Relaxed structures from a DFT study of these cases:
- MoCl5 adsorbed on a full inhibitor layer of dichlorodimethylsilane (bound by SiMe2Cl2 + H* → SiC2H6Cl* + HCl; 2.8 per nm²) on amorphous SiO2 with 4.1 OH per nm²
- the reaction O-H* + MoCl5 → O-MoCl4* + HCl at a full inhibitor layer of dichlorodimethylsilane (bound by SiMe2Cl2 + H* → SiC2H6Cl* + HCl; 2.8 per nm²) on amorphous SiO2 with 4.1 OH per nm²
- the reaction O-[C2H6ClSi]* + MoCl5 → O-MoCl4* + [C2H6ClSi]Cl at a full inhibitor layer of dichlorodimethylsilane (bound by SiMe2Cl2 + H* → SiC2H6Cl* + HCl; 2.8 per nm²) on amorphous SiO2 with 4.1 OH per nm²
- MoCl5 adsorbed on a full inhibitor layer of dichlorodimethylsilane (bound by SiMe2Cl2 + H* → SiC2H6Cl* + HCl; 2.8 per nm²), less one molecule per cell, on amorphous SiO2 with 4.1 OH per nm²
- the reaction O-H* + MoCl5 → O-MoCl4* + HCl at a full inhibitor layer of dichlorodimethylsilane (bound by SiMe2Cl2 + H* → SiC2H6Cl* + HCl; 2.8 per nm²), less one molecule per cell, on amorphous SiO2 with 4.1 OH per nm²
- the reaction O-[C2H6ClSi]* + MoCl5 → O-MoCl4* + [C2H6ClSi]Cl at a full inhibitor layer of dichlorodimethylsilane (bound by SiMe2Cl2 + H* → SiC2H6Cl* + HCl; 2.8 per nm²), less one molecule per cell, on amorphous SiO2 with 4.1 OH per nm²

They can include metastable forms and reference structures, such as a clean host or a free molecule. Learned potentials proposed many of the starting structures, and made any amorphous part.

A slab (C8Cl9H32MoO60Si33, net moment 1 μB), relaxed in r2SCAN+rVV10 with the first 34 atoms held:
143
Lattice="12.0481 0 0 -0.1842 12.0409 0 0 0 30" pbc="T T F"
H 6.495 8.504 6
H 1.397 2.37 6.221
H 5.891 4.253 6.189
H 11.44 11.547 6.236
O 0.269 11.591 6.618
O 0.771 2.226 6.933
O 8.161 3.645 7.092
H 10.633 4.226 7.212
Si 6.606 3.958 7.436
Si 6.571 8.685 7.449
Si 0.771 0.764 7.654
O 7.192 10.182 7.744
H 2.94 4.14 7.884
Si 9.444 3.98 8.027
O 5.941 2.668 8.148
O 7.549 7.546 8.092
O 5.076 8.57 8.086
O 2.237 0.405 8.21
O 6.488 5.182 8.481
O 9.145 0.083 8.704
O 11.695 0.874 8.784
O 9.067 5.368 8.81
O 3.884 10.753 8.875
O 9.703 2.679 8.951
Si 7.654 6.183 8.968
Si 7.948 10.878 9.001
Si 3.326 0.06 9.346
Si 10.2 1.178 9.301
Si 4.285 9.267 9.312
O 8.806 9.659 9.647
O 2.968 8.441 9.835
O 6.863 11.426 10.101
O 5.329 9.28 10.562
O 2.308 11.819 10.685
Si 3.007 4.313 9.329
O 2.994 5.904 9.495
O 4.469 1.169 9.664
Si 5.355 2.525 9.66
O 4.373 3.755 9.984
O 1.792 3.613 10.141
O 7.319 6.469 10.515
Si 2.84 7.038 10.605
O 6.537 2.67 10.771
O 10.342 1.085 10.903
Si 9.216 9.494 11.212
O 1.396 6.804 11.332
O 11.739 3.285 11.533
O 10.693 10.053 11.473
O 4.122 7.053 11.613
Si 1.31 3.327 11.66
O 9.036 7.979 11.73
Si 7.122 11.491 11.721
O 9.058 3.193 11.754
Si 10.465 2.363 11.889
Si 4.982 8.414 11.935
O 7.915 0.9 12.028
Si 7.602 2.476 11.974
Si 7.692 7.092 11.95
Si 2.012 0.318 12.125
O 8.215 10.386 12.096
O 1.989 1.949 12.196
O 0.315 11.88 12.339
O 6.43 7.963 12.506
O 1.708 4.579 12.648
Si 1.176 6.112 12.793
Si 11.417 10.666 12.781
O 5.948 11.256 12.813
O 3.998 9.292 12.866
O 8.028 5.919 12.996
O 2.765 11.635 13.216
O 0.253 9.406 13.293
O 10.72 1.898 13.404
O 7.096 2.882 13.457
O 11.726 6.032 13.467
H 5.137 4.898 13.593
O 1.908 7.198 13.767
Si 3.365 10.322 13.948
O 10.382 11.313 13.868
H 9.806 3.886 13.985
Si 1.14 8.538 14.328
Si 10.256 0.769 14.479
Si 8.529 5.674 14.515
Si 5.928 11.386 14.456
C 4.764 4.727 14.605
H 3.716 5.028 14.635
O 8.699 1.095 14.736
O 9.278 4.248 14.701
Si 7.34 1.981 14.809
H 4.815 3.659 14.821
O 6.135 0.901 14.857
Si 11.23 6.59 14.926
O 9.649 6.82 14.893
O 2.269 9.54 14.867
O 4.511 10.805 14.95
O 7.087 10.573 15.234
O 0.024 7.918 15.346
O 7.318 5.795 15.544
Cl 5.048 7.697 15.53
O 11.088 0.988 15.825
Si 5.703 5.741 15.826
Cl 2.003 0.8 15.999
O 7.195 2.93 16.103
O 11.624 5.538 16.161
H 11.509 10.148 16.168
H 9.222 8.859 16.64
H 7.744 7.905 16.764
Si 0.16 0.409 16.87
H 7.019 2.479 16.94
Cl 2.165 4.314 16.947
Si 7.275 10.316 16.856
C 8.255 8.79 17.14
C 11.841 10.629 17.088
H 0.726 10.159 17.403
H 4.984 9.656 17.507
C 5.46 5.424 17.626
Mo 0.589 5.861 17.649
H 5.195 11.406 17.611
Cl 8.439 11.874 17.622
H 8.233 4.636 17.803
Cl 2.198 7.415 17.826
C 5.682 10.444 17.789
H 11.083 10.425 17.846
H 9.453 3.367 17.92
H 5.643 4.381 17.884
H 4.444 5.676 17.927
H 6.151 6.057 18.188
H 8.439 8.665 18.208
H 0.183 2.416 18.253
C 0.059 1.351 18.442
C 8.917 4.131 18.486
Cl 11.103 7.383 18.499
H 11.142 1.192 18.928
H 9.636 4.865 18.859
H 5.894 10.37 18.858
H 0.847 1.042 19.131
Cl 6.496 2.171 19.284
Cl 0.361 4.696 19.557
Si 8.027 3.424 19.936
H 6.51 5.25 20.542
Cl 9.325 2.251 21.021
C 7.274 4.673 21.067
H 8.042 5.36 21.43
H 6.81 4.189 21.926

A slab (C6Cl7H26MoO60Si32, net moment 1 μB), relaxed in r2SCAN+rVV10 with the first 34 atoms held:
132
Lattice="12.0481 0 0 -0.1842 12.0409 0 0 0 30" pbc="T T F"
H 6.495 8.504 6
H 1.397 2.37 6.221
H 5.891 4.253 6.189
H 11.44 11.547 6.235
O 0.269 11.591 6.618
O 0.771 2.226 6.933
O 8.161 3.645 7.092
H 10.633 4.226 7.212
Si 6.606 3.958 7.436
Si 6.571 8.685 7.449
Si 0.771 0.764 7.654
O 7.192 10.182 7.744
H 2.94 4.14 7.884
Si 9.444 3.98 8.027
O 5.941 2.668 8.148
O 7.549 7.546 8.092
O 5.076 8.57 8.086
O 2.237 0.405 8.21
O 6.488 5.182 8.481
O 9.145 0.083 8.704
O 11.695 0.874 8.784
O 9.067 5.368 8.81
O 3.884 10.753 8.875
O 9.703 2.679 8.951
Si 7.654 6.183 8.968
Si 7.948 10.878 9.001
Si 3.326 0.06 9.346
Si 10.2 1.178 9.301
Si 4.285 9.267 9.312
O 8.806 9.659 9.647
O 2.968 8.441 9.835
O 6.863 11.426 10.101
O 5.329 9.28 10.562
O 2.308 11.819 10.685
Si 3.011 4.308 9.331
O 3.007 5.9 9.488
O 4.475 1.166 9.667
Si 5.361 2.523 9.663
O 4.377 3.75 9.988
O 1.798 3.609 10.147
O 7.306 6.477 10.511
Si 2.848 7.034 10.599
O 6.55 2.681 10.776
O 10.326 1.07 10.901
Si 9.219 9.485 11.209
O 1.405 6.798 11.318
O 11.746 3.247 11.542
O 10.704 10.02 11.463
O 4.128 7.052 11.609
Si 1.314 3.313 11.666
O 9.024 7.973 11.729
Si 7.119 11.476 11.722
O 9.081 3.166 11.826
Si 10.49 2.315 11.921
Si 7.668 7.106 11.947
Si 4.972 8.42 11.936
O 7.9 0.888 12.025
Si 7.602 2.461 11.985
Si 2.004 0.308 12.124
O 8.228 10.388 12.095
O 1.997 1.939 12.204
O 0.305 11.868 12.31
O 6.421 7.991 12.51
O 1.696 4.569 12.65
Si 1.168 6.105 12.773
Si 11.447 10.626 12.763
O 5.95 11.235 12.82
O 3.984 9.286 12.871
O 7.967 5.938 13.003
O 0.324 9.384 13.236
O 2.735 11.617 13.228
O 10.766 1.801 13.411
O 11.697 6.069 13.391
O 7.118 2.861 13.481
H 9.374 3.891 13.641
H 5.043 4.809 13.697
O 1.914 7.159 13.771
O 10.424 11.232 13.883
Si 3.344 10.307 13.958
Si 1.15 8.506 14.315
Si 10.28 0.689 14.484
O 9.364 4.306 14.513
Si 8.514 5.687 14.506
Si 5.91 11.376 14.461
O 8.71 0.997 14.697
C 4.758 4.606 14.732
Si 7.382 1.924 14.808
H 3.701 4.856 14.846
O 6.137 0.894 14.857
H 4.87 3.538 14.925
Si 11.207 6.584 14.864
O 9.627 6.832 14.903
O 2.271 9.503 14.884
O 4.49 10.807 14.95
O -0.006 7.911 15.297
O 7.046 10.558 15.27
O 7.328 5.75 15.567
Cl 5.007 7.584 15.619
O 11.057 0.901 15.867
Si 5.727 5.646 15.91
Cl 1.963 0.632 16.094
O 7.354 2.868 16.115
O 11.636 5.49 16.054
H 11.365 10.036 16.165
H 9.162 8.916 16.692
Si 0.094 0.267 16.919
H 7.624 2.428 16.928
H 7.707 7.939 16.868
Si 7.174 10.324 16.899
C 11.7 10.495 17.094
Cl 2.024 4.095 17.206
C 8.208 8.843 17.216
H 0.555 9.979 17.424
H 4.885 9.598 17.476
H 5.051 11.351 17.616
C 5.538 5.262 17.701
Mo 0.419 5.702 17.653
Cl 8.235 11.961 17.694
H 10.923 10.318 17.841
C 5.556 10.398 17.788
H 5.809 4.224 17.896
Cl 2.086 7.198 17.917
H 4.506 5.415 18.019
H 6.185 5.909 18.298
H 8.411 8.742 18.283
Cl 10.991 7.314 18.41
C 0.014 1.129 18.539
H 0.34 2.163 18.461
H 11.047 1.104 18.94
H 5.745 10.306 18.86
H 0.673 0.623 19.249
Cl 11.832 4.489 19.444

A slab (C6Cl8H27MoO60Si32, net moment 1 μB), relaxed in r2SCAN+rVV10 with the first 34 atoms held:
134
Lattice="12.0481 0 0 -0.1842 12.0409 0 0 0 30" pbc="T T F"
H 6.495 8.504 6
H 1.397 2.37 6.221
H 5.891 4.253 6.189
H 11.44 11.547 6.235
O 0.269 11.591 6.618
O 0.771 2.226 6.933
O 8.161 3.645 7.092
H 10.633 4.226 7.212
Si 6.606 3.958 7.436
Si 6.571 8.685 7.449
Si 0.771 0.764 7.654
O 7.192 10.182 7.744
H 2.94 4.14 7.884
Si 9.444 3.98 8.027
O 5.941 2.668 8.148
O 7.549 7.546 8.092
O 5.076 8.57 8.086
O 2.237 0.405 8.21
O 6.488 5.182 8.481
O 9.145 0.083 8.704
O 11.695 0.874 8.784
O 9.067 5.368 8.81
O 3.884 10.753 8.875
O 9.703 2.679 8.951
Si 7.654 6.183 8.968
Si 7.948 10.878 9.001
Si 3.326 0.06 9.346
Si 10.2 1.178 9.301
Si 4.285 9.267 9.312
O 8.806 9.659 9.647
O 2.968 8.441 9.835
O 6.863 11.426 10.101
O 5.329 9.28 10.562
O 2.308 11.819 10.685
Si 3.014 4.306 9.327
O 3.038 5.901 9.464
O 4.47 1.163 9.662
Si 5.356 2.517 9.658
O 4.371 3.742 9.99
O 1.793 3.626 10.148
O 7.295 6.471 10.51
Si 2.861 7.026 10.576
O 6.534 2.653 10.766
O 10.34 1.098 10.903
Si 9.198 9.472 11.215
O 1.408 6.8 11.263
O 11.718 3.294 11.52
O 10.678 10.014 11.482
O 4.127 7.045 11.604
O 9.038 3.186 11.749
Si 1.282 3.331 11.657
O 9.009 7.958 11.736
Si 7.118 11.485 11.722
Si 10.448 2.376 11.903
Si 4.976 8.409 11.929
O 7.924 0.886 12.02
Si 7.597 2.461 11.969
Si 7.665 7.074 11.953
Si 1.984 0.308 12.119
O 8.191 10.362 12.098
O 1.953 1.943 12.201
O 0.295 11.848 12.315
O 6.412 7.955 12.523
O 1.661 4.59 12.646
Si 1.138 6.137 12.718
Si 11.402 10.638 12.783
O 5.939 11.274 12.822
O 3.984 9.29 12.853
O 7.968 5.884 12.989
O 11.649 6.173 13.26
O 0.247 9.396 13.313
O 2.707 11.632 13.258
O 10.756 1.859 13.392
O 7.052 2.838 13.446
H 4.972 4.956 13.563
O 1.885 7.18 13.732
Si 3.341 10.297 13.943
O 10.366 11.281 13.865
Si 1.112 8.498 14.34
Si 10.253 0.747 14.45
Si 8.489 5.638 14.497
Si 5.913 11.391 14.465
O 9.179 4.167 14.637
C 4.687 4.692 14.584
O 8.685 1.045 14.694
H 4.813 3.616 14.709
H 3.627 4.932 14.7
Si 7.344 1.953 14.803
Si 11.227 6.53 14.804
O 6.114 0.9 14.902
O 9.631 6.75 14.861
O 2.261 9.498 14.873
O 4.494 10.791 14.942
H 10.077 4.124 14.992
O 7.077 10.572 15.234
O -0.002 7.839 15.338
O 7.258 5.747 15.521
O 11.627 5.25 15.717
Cl 4.949 7.612 15.679
O 11.124 1.012 15.79
Si 5.649 5.656 15.831
O 7.235 2.831 16.151
H 7.972 3.431 16.309
H 9.293 8.877 16.461
Cl 2.576 0.355 16.579
H 10.797 0.579 16.588
H 0.876 2.723 16.645
H 2.134 3.967 16.744
H 7.845 7.896 16.704
Si 7.347 10.299 16.837
C 8.373 8.787 17.043
C 1.237 3.572 17.23
Si 11.971 4.856 17.28
Cl -0.035 10.271 17.404
H 5.054 9.656 17.498
C 5.4 5.149 17.587
Cl 8.502 11.862 17.625
H 5.707 4.112 17.732
H 5.341 11.389 17.728
C 5.785 10.395 17.823
H 4.348 5.245 17.866
H 1.195 6.863 17.886
Cl 10.225 3.999 18.016
H 8.644 8.662 18.094
H 1.511 3.222 18.227
H 11.53 7.085 18.232
H 5.984 5.784 18.256
C 0.301 6.365 18.271
Mo 1.472 11.681 18.434
H 6.006 10.233 18.88
Cl 11.935 0.759 19.261
H 0.477 6.103 19.316
Cl 2.358 9.851 19.4
Cl 2.996 0.907 19.821

A slab (C6Cl8H27MoO60Si32, net moment 1 μB), relaxed in r2SCAN+rVV10 with the first 34 atoms held:
134
Lattice="12.0481 0 0 -0.1842 12.0409 0 0 0 30" pbc="T T F"
H 6.495 8.504 6
H 1.397 2.37 6.221
H 5.891 4.253 6.189
H 11.44 11.547 6.235
O 0.269 11.591 6.618
O 0.771 2.226 6.933
O 8.161 3.645 7.092
H 10.633 4.226 7.212
Si 6.606 3.958 7.436
Si 6.571 8.685 7.449
Si 0.771 0.764 7.654
O 7.192 10.182 7.744
H 2.94 4.14 7.884
Si 9.444 3.98 8.027
O 5.941 2.668 8.148
O 7.549 7.546 8.092
O 5.076 8.57 8.086
O 2.237 0.405 8.21
O 6.488 5.182 8.481
O 9.145 0.083 8.704
O 11.695 0.874 8.784
O 9.067 5.368 8.81
O 3.884 10.753 8.875
O 9.703 2.679 8.951
Si 7.654 6.183 8.968
Si 7.948 10.878 9.001
Si 3.326 0.06 9.346
Si 10.2 1.178 9.301
Si 4.285 9.267 9.312
O 8.806 9.659 9.647
O 2.968 8.441 9.835
O 6.863 11.426 10.101
O 5.329 9.28 10.562
O 2.308 11.819 10.685
Si 3.017 4.306 9.324
O 3.055 5.901 9.455
O 4.471 1.161 9.661
Si 5.356 2.516 9.655
O 4.371 3.739 9.991
O 1.795 3.628 10.143
O 7.301 6.462 10.515
Si 2.866 7.023 10.567
O 6.536 2.656 10.757
O 10.337 1.097 10.902
O 1.404 6.789 11.234
Si 9.194 9.476 11.218
O 11.716 3.296 11.505
O 10.673 10.016 11.501
Si 1.28 3.326 11.649
O 4.123 7.047 11.603
O 9.035 3.194 11.74
O 9.007 7.962 11.737
Si 7.113 11.49 11.723
Si 10.444 2.383 11.891
Si 4.974 8.412 11.932
O 7.921 0.891 12.016
Si 7.595 2.466 11.96
Si 7.669 7.072 11.957
Si 1.983 0.3 12.124
O 8.185 10.365 12.099
O 1.944 1.937 12.198
O 0.297 11.833 12.325
O 6.409 7.946 12.524
O 1.656 4.587 12.639
Si 1.133 6.135 12.69
Si 11.393 10.638 12.807
O 5.934 11.281 12.822
O 3.99 9.291 12.863
O 7.986 5.893 13.005
O 11.646 6.184 13.232
O 2.706 11.622 13.26
O 10.746 1.87 13.38
O 7.044 2.854 13.431
H 5.152 5.083 13.421
O 0.207 9.386 13.364
O 1.893 7.177 13.697
O 10.362 11.302 13.884
Si 3.34 10.296 13.957
Si 1.117 8.477 14.341
Si 10.23 0.774 14.446
C 4.746 4.822 14.4
H 3.701 5.14 14.412
H 4.782 3.737 14.508
Si 8.498 5.647 14.517
Si 5.901 11.406 14.466
O 8.66 1.06 14.681
O 9.156 4.163 14.692
Si 7.319 1.967 14.79
Si 11.258 6.48 14.801
O 6.089 0.919 14.885
O 9.667 6.726 14.885
O 2.264 9.476 14.874
H 10.07 4.116 15.007
O 4.493 10.792 14.952
O 7.081 10.608 15.234
O 0.049 7.767 15.359
H 2.245 3.665 15.476
O 7.262 5.782 15.536
O 11.645 5.155 15.645
Cl 4.957 7.656 15.719
O 11.082 1.082 15.785
Si 5.637 5.688 15.764
H 1.049 2.416 15.87
O 7.208 2.846 16.138
C 1.615 3.258 16.271
H 7.924 3.479 16.253
H 9.242 8.841 16.337
H 10.678 0.812 16.617
H 7.805 7.924 16.782
Si 7.372 10.331 16.831
Si 0.473 4.551 16.909
C 8.39 8.814 17.017
Cl 11.739 10.328 17.005
H 2.266 2.881 17.064
H 2.018 6.439 17.171
Cl 2.42 11.909 17.403
C 5.282 5.071 17.465
H 5.075 9.727 17.473
H 5.581 4.027 17.565
Cl 8.525 11.899 17.629
H 4.214 5.154 17.675
C 1.286 5.941 17.814
C 5.824 10.43 17.834
H 5.404 11.437 17.783
H 8.769 8.732 18.038
H 0.555 6.686 18.135
Cl 11.118 3.677 18.156
H 5.817 5.665 18.21
H 1.805 5.573 18.702
Mo 1.097 10.555 18.716
H 6.047 10.21 18.88
Cl 2.741 9.088 18.998
Cl 11.7 9.266 19.988
Cl 0.891 0.25 20.072

A slab (C6Cl3H27O60Si32), relaxed in r2SCAN+rVV10 with the first 34 atoms held:
128
Lattice="12.0481 0 0 -0.1842 12.0409 0 0 0 27.5" pbc="T T F"
H 6.495 8.504 6
H 1.397 2.37 6.221
H 5.891 4.253 6.189
H 11.44 11.547 6.235
O 0.269 11.591 6.618
O 0.771 2.226 6.933
O 8.161 3.645 7.092
H 10.633 4.226 7.212
Si 6.606 3.958 7.436
Si 6.571 8.685 7.449
Si 0.771 0.764 7.654
O 7.192 10.182 7.743
H 2.94 4.14 7.884
Si 9.444 3.98 8.027
O 5.941 2.668 8.148
O 7.549 7.546 8.092
O 5.076 8.57 8.086
O 2.237 0.405 8.21
O 6.488 5.182 8.481
O 9.145 0.083 8.704
O 11.695 0.874 8.784
O 9.067 5.368 8.81
O 3.884 10.753 8.875
O 9.703 2.679 8.951
Si 7.654 6.183 8.968
Si 7.948 10.878 9
Si 3.326 0.06 9.347
Si 10.2 1.178 9.301
Si 4.285 9.267 9.312
O 8.806 9.659 9.647
O 2.968 8.441 9.835
O 6.863 11.426 10.101
O 5.329 9.28 10.562
O 2.308 11.819 10.685
Si 3.008 4.307 9.328
O 3.037 5.901 9.468
O 4.472 1.162 9.663
Si 5.354 2.519 9.657
O 4.366 3.741 9.989
O 1.789 3.628 10.153
O 7.3 6.467 10.513
Si 2.863 7.028 10.58
O 6.53 2.665 10.771
O 10.334 1.091 10.902
Si 9.21 9.47 11.207
O 1.413 6.801 11.271
O 10.703 9.989 11.448
O 11.718 3.282 11.533
O 4.129 7.049 11.606
Si 1.281 3.329 11.663
O 9.014 7.961 11.734
Si 7.122 11.478 11.721
O 9.042 3.176 11.754
Si 10.45 2.361 11.914
Si 4.978 8.413 11.933
O 7.904 0.887 12.024
Si 7.597 2.465 11.967
Si 7.673 7.076 11.955
Si 1.987 0.305 12.121
O 8.217 10.375 12.092
O 1.953 1.94 12.205
O 0.301 11.834 12.309
O 6.416 7.956 12.522
O 1.658 4.588 12.653
Si 1.14 6.137 12.725
Si 11.425 10.603 12.754
O 5.951 11.246 12.827
O 3.991 9.291 12.866
O 7.992 5.898 12.999
O 11.656 6.196 13.268
O 0.276 9.368 13.283
O 2.711 11.631 13.257
O 10.763 1.806 13.388
H 5.179 5.025 13.436
O 7.065 2.841 13.455
O 1.906 7.164 13.745
O 10.369 11.223 13.829
Si 3.336 10.3 13.953
Si 1.125 8.485 14.339
Si 10.257 0.679 14.426
C 4.79 4.771 14.424
H 3.742 5.08 14.447
H 4.836 3.688 14.541
O 9.256 4.199 14.524
Si 8.525 5.649 14.504
Si 5.905 11.377 14.465
O 8.69 0.989 14.676
Si 7.371 1.928 14.776
Si 11.253 6.519 14.829
O 6.13 0.888 14.893
O 9.66 6.758 14.906
O 2.258 9.499 14.878
O 4.485 10.799 14.955
O 7.061 10.563 15.258
H 9.693 3.965 15.351
O 0.016 7.849 15.351
O 7.304 5.792 15.541
H 2.272 3.657 15.601
H 0.943 2.484 15.672
O 11.697 5.265 15.731
Cl 4.975 7.626 15.684
O 11.113 0.877 15.784
Si 5.69 5.669 15.763
O 7.37 2.866 16.098
C 1.523 3.202 16.254
H 9.384 9.05 16.487
H 10.671 0.667 16.612
H 8.011 7.975 16.739
H 7.49 2.372 16.916
Si 0.414 4.498 16.948
Si 7.328 10.316 16.858
H 2.043 2.654 17.042
C 8.477 8.902 17.077
C 5.33 5.072 17.474
H 1.988 6.293 17.48
H 5.625 4.028 17.582
H 5.123 9.483 17.59
H 4.262 5.155 17.685
H 5.223 11.241 17.716
Cl 8.346 12.002 17.658
C 5.776 10.311 17.861
Cl 10.93 3.575 18.016
C 1.242 5.73 18.048
H 8.759 8.793 18.126
H 5.867 5.667 18.214
H 0.521 6.442 18.451
H 1.745 5.242 18.885
H 6.032 10.232 18.919

A slab (C6Cl8H27MoO60Si32, net moment 1 μB), relaxed in r2SCAN+rVV10 with the first 34 atoms held:
134
Lattice="12.0481 0 0 -0.1842 12.0409 0 0 0 30" pbc="T T F"
H 6.495 8.504 6
H 1.397 2.37 6.221
H 5.891 4.253 6.189
H 11.44 11.547 6.235
O 0.269 11.591 6.618
O 0.771 2.226 6.933
O 8.161 3.645 7.092
H 10.633 4.226 7.212
Si 6.606 3.958 7.436
Si 6.571 8.685 7.449
Si 0.771 0.764 7.654
O 7.192 10.182 7.744
H 2.94 4.14 7.884
Si 9.444 3.98 8.027
O 5.941 2.668 8.148
O 7.549 7.546 8.092
O 5.076 8.57 8.086
O 2.237 0.405 8.21
O 6.488 5.182 8.481
O 9.145 0.083 8.704
O 11.695 0.874 8.784
O 9.067 5.368 8.81
O 3.884 10.753 8.875
O 9.703 2.679 8.951
Si 7.654 6.183 8.968
Si 7.948 10.878 9.001
Si 3.326 0.06 9.346
Si 10.2 1.178 9.301
Si 4.285 9.267 9.312
O 8.806 9.659 9.647
O 2.968 8.441 9.835
O 6.863 11.426 10.101
O 5.329 9.28 10.562
O 2.308 11.819 10.685
Si 3.002 4.318 9.334
O 3.002 5.908 9.511
O 4.471 1.165 9.664
Si 5.355 2.522 9.662
O 4.366 3.747 9.986
O 1.778 3.639 10.152
O 7.307 6.477 10.511
Si 2.839 7.044 10.62
O 6.527 2.652 10.789
O 10.351 1.104 10.901
Si 9.224 9.468 11.198
O 1.406 6.818 11.36
O 10.725 9.999 11.37
O 11.744 3.292 11.592
O 4.12 7.068 11.631
O 9.057 3.181 11.736
Si 1.312 3.355 11.679
O 9.031 7.963 11.735
Si 7.141 11.477 11.718
Si 10.464 2.372 11.915
Si 4.985 8.425 11.942
O 7.938 0.88 12.029
Si 7.618 2.459 11.971
Si 7.684 7.077 11.955
Si 2.008 0.35 12.109
O 8.246 10.382 12.089
O 2.015 1.977 12.193
O 0.292 11.94 12.263
O 6.432 7.97 12.515
Si 11.5 10.626 12.631
O 1.719 4.601 12.668
Si 1.172 6.132 12.825
O 5.975 11.243 12.825
O 4.008 9.324 12.87
O 8.004 5.884 12.981
O 0.5 9.458 13.018
O 2.723 11.676 13.244
O 10.732 1.776 13.389
O 7.149 2.818 13.48
O 11.73 6.091 13.485
O 1.915 7.207 13.813
O 10.42 11.147 13.755
H 4.999 4.5 13.88
Si 3.351 10.351 13.941
Si 1.151 8.599 14.226
Si 10.269 0.583 14.353
O 9.415 4.266 14.507
Si 8.577 5.656 14.478
Si 5.924 11.376 14.463
O 8.755 0.93 14.761
Si 7.434 1.907 14.813
O 9.62 6.862 14.845
O 6.186 0.882 14.886
C 4.791 4.384 14.946
Si 11.223 6.725 14.922
O 2.265 9.566 14.864
O 4.493 10.836 14.951
H 3.737 4.628 15.104
O 11.917 8.192 15.123
H 4.934 3.339 15.221
H 9.849 4.013 15.337
O 7.041 10.511 15.262
Cl 1.104 3.011 15.468
O 7.37 5.717 15.53
Cl 4.948 7.414 15.562
O 11.225 0.626 15.699
Si 5.807 5.545 15.962
O 7.404 2.824 16.133
O 11.68 5.89 16.23
H 9.404 9.184 16.535
Cl 2.076 0.137 16.693
H 8.207 2.821 16.672
H 8.158 7.959 16.745
Mo 0.243 1.502 16.894
Si 7.211 10.205 16.863
H 2.64 6.077 17.004
C 8.508 8.928 17.106
Cl 10.337 2.879 17.302
H 1.145 8.641 17.399
H 5.061 9.157 17.474
H 2.05 4.517 17.609
Si 0.323 6.31 17.675
H 5.007 10.912 17.667
C 5.756 5.276 17.786
C 2.021 5.594 17.767
H 11.48 8.619 17.822
C 5.631 10.026 17.798
Cl 7.973 11.995 17.751
H 6.267 4.343 18.028
C 0.39 8.132 18.001
H 4.732 5.213 18.153
H 8.774 8.831 18.16
H 9.839 11.73 18.166
H 6.261 6.092 18.308
Cl 11.133 11.6 18.5
H 2.458 5.814 18.744
Cl 0.983 2.315 18.889
H 5.861 9.928 18.861
H 0.645 8.272 19.055
Cl 11.173 5.555 19.177
